Computed properties of Ti10Si6C (P-31m)

Ti10Si6C was modelled from Nb10Si6C (P-31m; itself a constructed crystal) by replacing Nb by Ti.

VASP relaxed the cell in r2SCAN, with PBE PAW potentials (C, Si, Ti_sv), a 520 eV cutoff, Gaussian smearing of 0.1 eV. A copy was also relaxed with PBEsol (VASP) and the machine-learned potential PET-OMat-S.

Computing times, on virtual CPUs of a shared Intel Xeon server
Method | k-points | One run
r2SCAN (VASP) | 5×5×6 | not given
r2SCAN (GPAW) | 5×5×6 | 7.2 min on 8 CPUs
PBEsol (VASP) | 5×5×6 | not given
PET-OMat-S | n/a | under 1 s on 1 CPU
One run is the wall time to compute the 17-atom cell from scratch, at fixed geometry with those k-points, plus any analysis of its bands, orbitals and charges, which differs between methods.

The formation energy's elemental references include diamond-cubic C. The density of states is a broadened average over interpolated bands, and can be 20% or more from the value at the Fermi level itself.

The crystal is trigonal (P-31m). Its primitive cell in extended XYZ format, in Å:
17
Lattice="7.4412 0 0 -3.7206 6.4443 0 0 0 5.1371" pbc="T T T"
C 0 0 0
Si 2.98 0 3.842
Si 4.461 0 1.295
Si -1.49 2.581 3.842
Si -2.231 3.864 1.295
Si 2.231 3.864 3.842
Si 1.49 2.581 1.295
Ti 0 4.296 0
Ti 3.721 2.148 0
Ti 0 4.296 2.569
Ti 3.721 2.148 2.569
Ti 1.783 0 1.242
Ti 5.658 0 3.896
Ti -0.892 1.544 1.242
Ti -2.829 4.9 3.896
Ti 2.829 4.9 1.242
Ti 0.892 1.544 3.896

Property | r2SCAN | PBEsol | PET-OMat-S
Formation energy (eV/atom) | −0.881 | −0.906 | −0.845
Volume per atom (Å³) | 14.49 | 14.18 | 14.56
Bulk modulus (GPa) | n/a | n/a | 149
Density of states within 0.4 eV of E_F (states/eV per atom) | 0.65 | 0.69 | n/a

It has no band gap in r2SCAN, and the states at the Fermi level are mainly Ti d.

At 0 K, PET-OMat-S finds no imaginary vibration in a supercell of 34 atoms.